Relaxed surfaces of RbLiO (Cmce)

Miller indices refer to the conventional cell with roughly a = 9.3 Å, b = 6.5 Å, c = 6.5 Å. A slab's termination, or an adsorbate's site, needn't be the most stable one. Unless it was free, the lattice is the bulk crystal's, which may come from another functional.

A (100) slab (12 Li, 12 O and 12 Rb atoms), relaxed in r2SCAN:
36
Lattice="6.4612 0 0 0 6.4863 0 0 0 28.5239" pbc="T T F"
Rb 0 0 8.021
Rb 3.231 3.243 8.021
Li 2.446 0.792 9.56
O 4.339 1.102 9.614
O 1.109 2.141 9.614
Li 5.677 2.451 9.56
Li 0.785 4.035 9.56
O 5.353 4.345 9.614
O 2.122 5.384 9.614
Li 4.015 5.694 9.56
Rb 0 0 11.266
Rb 3.231 3.243 11.266
Rb 3.231 0 12.617
Rb 0 3.243 12.617
Li 5.66 0.81 14.262
O 1.095 1.085 14.262
O 4.326 2.158 14.262
Li 2.43 2.434 14.262
Li 4.031 4.053 14.262
O 2.135 4.328 14.262
O 5.366 5.401 14.262
Li 0.801 5.677 14.262
Rb 3.231 0 15.907
Rb 0 3.243 15.907
Rb 0 0 17.258
Rb 3.231 3.243 17.258
O 4.339 1.102 18.91
O 1.109 2.141 18.91
O 5.353 4.345 18.91
O 2.122 5.384 18.91
Li 2.446 0.792 18.964
Li 5.677 2.451 18.964
Li 0.785 4.035 18.964
Li 4.015 5.694 18.964
Rb 0 0 20.503
Rb 3.231 3.243 20.503

A (100) slab (20 Li, 20 O and 20 Rb atoms), relaxed in r2SCAN with the first 16 atoms held:
60
Lattice="6.4612 0 0 0 6.4863 0 0 0 37.8709" pbc="T T F"
Rb 3.231 0 15.9
Rb 0 3.243 15.9
Rb 0 0 17.297
Rb 3.231 3.243 17.297
Li 2.432 0.807 18.935
O 4.327 1.086 18.935
O 1.097 2.157 18.935
Li 5.663 2.436 18.935
Li 0.798 4.05 18.935
O 5.365 4.329 18.935
O 2.134 5.4 18.935
Li 4.029 5.679 18.935
Rb 0 0 20.574
Rb 3.231 3.243 20.574
Rb 3.231 0 21.971
Rb 0 3.243 21.971
Rb 0 0 8.021
Rb 3.231 3.243 8.021
Li 2.446 0.792 9.56
O 4.339 1.102 9.614
O 1.109 2.141 9.614
Li 5.677 2.451 9.56
Li 0.785 4.035 9.56
O 5.353 4.345 9.614
O 2.122 5.384 9.614
Li 4.015 5.694 9.56
Rb 0 0 11.266
Rb 3.231 3.243 11.266
Rb 3.231 0 12.617
Rb 0 3.243 12.617
Li 5.66 0.81 14.262
O 1.095 1.085 14.262
O 4.326 2.158 14.262
Li 2.43 2.434 14.262
Li 4.031 4.053 14.262
O 2.135 4.328 14.262
O 5.366 5.401 14.262
Li 0.801 5.677 14.262
Li 5.66 0.81 23.609
O 1.095 1.085 23.609
O 4.326 2.158 23.609
Li 2.43 2.434 23.609
Li 4.031 4.053 23.609
O 2.135 4.328 23.609
O 5.366 5.401 23.609
Li 0.801 5.677 23.609
Rb 3.231 0 25.254
Rb 0 3.243 25.254
Rb 0 0 26.605
Rb 3.231 3.243 26.605
Li 2.446 0.792 28.311
O 4.339 1.102 28.257
O 1.109 2.141 28.257
Li 5.677 2.451 28.311
Li 0.785 4.035 28.311
O 5.353 4.345 28.257
O 2.122 5.384 28.257
Li 4.015 5.694 28.311
Rb 0 0 29.85
Rb 3.231 3.243 29.85
